Relaxed crystal structures

BiTiRuO6 (P312), relaxed in r2SCAN+rVV10:
{"group": "P312", "cell": {"a": 5.137, "c": 4.922}, "sites": [["Bi", "1a", 0, 0, 0], ["Ti", "1d", "1/3", "2/3", 0.5], ["Ru", "1f", "2/3", "1/3", 0.5], ["O", "6l", 0.3692, 0.0011, 0.2822]]}

K2Bi2Ti3O10 (Aea2), relaxed in r2SCAN+rVV10:
{"group": "Aea2", "cell": {"a": 5.464, "b": 29.645, "c": 5.53}, "sites": [["Ti", "4a", 0, 0, 0], ["Ti", "8b", 0.0006, 0.1416, 0.0119], ["Bi", "8b", 0.0034, 0.073, 0.4534], ["K", "8b", 0.0092, 0.2085, 0.5152], ["O", "8b", 0.2448, -0.0097, 0.291], ["O", "8b", 0.067, 0.0642, 0.0559], ["O", "8b", -0.0216, 0.1999, 0.0126], ["O", "8b", 0.2149, 0.1346, 0.3116], ["O", "8b", 0.7339, 0.1241, 0.26]]}

Na2Bi2Ti3O10 (Pc), relaxed in r2SCAN+rVV10:
{"group": "Pc", "cell": {"a": 14.491, "b": 5.387, "c": 5.433, "beta": 100.83}, "sites": [["Ti", "2a", 0, 0.7485, 0], ["Ti", "2a", 0.3016, 0.7491, 0.1648], ["Ti", "2a", 0.7012, 0.7501, 0.8635], ["Bi", "2a", 0.1555, 0.753, 0.54], ["Bi", "2a", 0.8477, 0.748, 0.3845], ["Na", "2a", 0.4244, 0.7405, 0.7293], ["Na", "2a", 0.5787, 0.7602, 0.3107], ["O", "2a", 0.9789, 0.0267, 0.2432], ["O", "2a", 0.0189, 0.5333, 0.3215], ["O", "2a", 0.1357, 0.8187, 0.1171], ["O", "2a", 0.8645, 0.6748, 0.9807], ["O", "2a", 0.4211, 0.7053, 0.2139], ["O", "2a", 0.5816, 0.7942, 0.7909], ["O", "2a", 0.2895, 0.9495, 0.4704], ["O", "2a", 0.7122, 0.5577, 0.1876], ["O", "2a", 0.261, 0.4728, 0.3791], ["O", "2a", 0.7412, 0.0353, 0.1104]]}

NaBiTiO4 (P21/c), relaxed in r2SCAN+rVV10:
{"group": "P2_1/c", "cell": {"a": 13.036, "b": 5.286, "c": 5.333, "beta": 88.51}, "sites": [["Na", "4e", 0.4153, 0.5038, 0.2592], ["Bi", "4e", 0.1125, 0.4857, 0.2233], ["Ti", "4e", 0.2791, -0.0057, 0.2684], ["O", "4e", 0.0855, 0.0799, 0.3209], ["O", "4e", 0.2587, 0.1909, 0.5899], ["O", "4e", 0.2378, 0.7104, 0.4917], ["O", "4e", 0.4111, 0.9707, 0.2521]]}

NaBiTiO4 (P21/c), relaxed in r2SCANh:
{"group": "P2_1/c", "cell": {"a": 13.111, "b": 5.293, "c": 5.348, "beta": 88.51}, "sites": [["Na", "4e", 0.4157, 0.5026, 0.258], ["Bi", "4e", 0.1144, 0.4821, 0.2205], ["Ti", "4e", 0.2796, -0.007, 0.2684], ["O", "4e", 0.0867, 0.0845, 0.3254], ["O", "4e", 0.2584, 0.1917, 0.5907], ["O", "4e", 0.2397, 0.7111, 0.4927], ["O", "4e", 0.4105, 0.9733, 0.2535]]}

KBiTiO4 (P21/c), relaxed in r2SCAN+rVV10:
{"group": "P2_1/c", "cell": {"a": 13.398, "b": 5.456, "c": 5.451, "beta": 89.54}, "sites": [["K", "4e", 0.4065, 0.49, 0.253], ["Bi", "4e", 0.1066, 0.4688, 0.2121], ["Ti", "4e", 0.262, -0.0095, 0.2555], ["O", "4e", 0.0697, 0.073, 0.3157], ["O", "4e", 0.2358, 0.2395, 0.5302], ["O", "4e", 0.2279, 0.7502, 0.5133], ["O", "4e", 0.391, 0.9863, 0.2535]]}

Na2Bi2HfTi2O10 (P21/c), relaxed in r2SCAN+rVV10:
{"group": "P2_1/c", "cell": {"a": 14.726, "b": 5.409, "c": 5.524, "beta": 100.97}, "sites": [["Hf", "2a", 0, 0, 0], ["Ti", "4e", 0.305, 0.0024, 0.1499], ["Bi", "4e", 0.1629, -0.0008, 0.53], ["Na", "4e", 0.4234, 0.9871, 0.7258], ["O", "4e", 0.9692, 0.1867, 0.2943], ["O", "4e", 0.142, 0.093, 0.1058], ["O", "4e", 0.2963, 0.1937, 0.4609], ["O", "4e", 0.2662, 0.71, 0.3528], ["O", "4e", 0.4219, 0.9528, 0.197]]}

KNaBi2Ti2O8 (P21), relaxed in r2SCAN+rVV10:
{"group": "P2_1", "cell": {"a": 13.253, "b": 5.378, "c": 5.4, "beta": 89.09}, "sites": [["K", "2a", 0.411, 0.495, 0.0092], ["Na", "2a", 0.411, 0.0061, 0.504], ["Bi", "2a", 0.108, 0.4849, 0.962], ["Bi", "2a", 0.1099, 0.0319, 0.4685], ["Ti", "2a", 0.267, 0.9977, 0.0093], ["Ti", "2a", 0.2734, 0.5151, 0.5103], ["O", "2a", 0.079, 0.082, 0.0693], ["O", "2a", 0.0708, 0.4284, 0.5671], ["O", "2a", 0.2508, 0.2211, 0.3104], ["O", "2a", 0.2416, 0.287, 0.8018], ["O", "2a", 0.2335, 0.7327, 0.2507], ["O", "2a", 0.2301, 0.7697, 0.7508], ["O", "2a", 0.3965, 0.9904, -0.0109], ["O", "2a", 0.4044, 0.5362, 0.5099]]}

LiBiTiO4 (P21/c), relaxed in r2SCAN+rVV10:
{"group": "P2_1/c", "cell": {"a": 12.035, "b": 5.339, "c": 5.33, "beta": 89.67}, "sites": [["Li", "4e", 0.4943, 0.2504, 0.0007], ["Bi", "4e", 0.1202, 0.4737, 0.2141], ["Ti", "4e", 0.2984, -0.0086, 0.2518], ["O", "4e", 0.0783, 0.0679, 0.3068], ["O", "4e", 0.265, 0.2378, 0.5258], ["O", "4e", 0.2561, 0.7464, 0.5052], ["O", "4e", 0.4448, 0.9893, 0.2499]]}

TlBiTiO4 (P21/c), relaxed in r2SCAN:
{"group": "P2_1/c", "cell": {"a": 14.804, "b": 5.359, "c": 5.42, "beta": 90.14}, "sites": [["Tl", "4e", 0.4039, 0.4901, 0.2562], ["Bi", "4e", 0.0987, 0.4824, 0.2284], ["Ti", "4e", 0.2404, -0.0093, 0.2848], ["O", "4e", 0.0757, 0.0803, 0.3312], ["O", "4e", 0.2273, 0.1978, 0.605], ["O", "4e", 0.2023, 0.7194, 0.5187], ["O", "4e", 0.357, 0.9496, 0.2833]]}

NaTlBi2Ti2O8 (P21), relaxed in r2SCAN+rVV10:
{"group": "P2_1", "cell": {"a": 13.619, "b": 5.353, "c": 5.416, "beta": 91.54}, "sites": [["Tl", "2a", 0.4215, 0.49, 0.0418], ["Na", "2a", 0.4057, 0.0035, 0.499], ["Bi", "2a", 0.1059, 0.4871, 0.9795], ["Bi", "2a", 0.1058, 0.0247, 0.4854], ["Ti", "2a", 0.2568, 0.9952, 0.0455], ["Ti", "2a", 0.2653, 0.5126, 0.5456], ["O", "2a", 0.0826, 0.0805, 0.0832], ["O", "2a", 0.0727, 0.4258, 0.5817], ["O", "2a", 0.2457, 0.2092, 0.3601], ["O", "2a", 0.2397, 0.2979, 0.8498], ["O", "2a", 0.2217, 0.724, 0.2806], ["O", "2a", 0.2209, 0.7756, 0.7785], ["O", "2a", 0.3835, 0.9734, 0.0579], ["O", "2a", 0.3931, 0.5473, 0.5585]]}

NaBiTiO4 (Pca21), relaxed in r2SCAN+rVV10:
{"group": "Pca2_1", "cell": {"a": 5.274, "b": 13.11, "c": 5.311}, "sites": [["Na", "4a", 0.5031, 0.4158, 0.286], ["Bi", "4a", 0.4853, 0.1136, 0.2317], ["Ti", "4a", 0.9942, 0.2802, 0.2838], ["O", "4a", 0.0801, 0.085, 0.3225], ["O", "4a", 0.1903, 0.2592, 0.6037], ["O", "4a", 0.7066, 0.2392, 0.4999], ["O", "4a", 0.9716, 0.4115, 0.2755]]}

NaBiTiO4 (Pbcm), relaxed in r2SCAN+rVV10:
{"group": "Pbcm", "cell": {"a": 12.831, "b": 5.402, "c": 5.42}, "sites": [["Na", "4d", 0.09, 0.0005, 0.25], ["Bi", "4d", 0.3974, 0.0092, 0.25], ["Ti", "4d", 0.2171, 0.498, 0.25], ["O", "4c", 0.2682, 0.25, 0], ["O", "4c", 0.4923, 0.25, 0], ["O", "4c", 0.7598, 0.25, 0], ["O", "4d", 0.085, 0.4552, 0.25]]}

NaBiTiO4 (P2/c), relaxed in r2SCAN+rVV10:
{"group": "P2/c", "cell": {"a": 13.014, "b": 5.288, "c": 5.335, "beta": 88.6}, "sites": [["Na", "4g", 0.4149, 0.2565, 0.0098], ["Bi", "4g", 0.112, 0.2334, 0.971], ["Ti", "4g", 0.278, 0.7449, 0.0168], ["O", "4g", 0.0902, 0.8307, 0.066], ["O", "4g", 0.2581, 0.935, 0.3442], ["O", "4g", 0.2387, 0.4551, 0.2349], ["O", "4g", 0.4105, 0.7302, 0.0014]]}

LiBiTiO4 (P2/c), relaxed in r2SCAN+rVV10:
{"group": "P2/c", "cell": {"a": 12.097, "b": 5.33, "c": 5.336, "beta": 89.58}, "sites": [["Li", "2f", 0.5, -0.0005, 0.25], ["Li", "2f", 0.5, 0.4998, 0.25], ["Bi", "4g", 0.1203, 0.2183, 0.963], ["Ti", "4g", 0.2985, 0.7408, 0.0026], ["O", "4g", 0.0831, 0.8113, 0.0546], ["O", "4g", 0.2619, 0.984, 0.2817], ["O", "4g", 0.2606, 0.4922, 0.252], ["O", "4g", 0.4444, 0.7481, 0.0004]]}
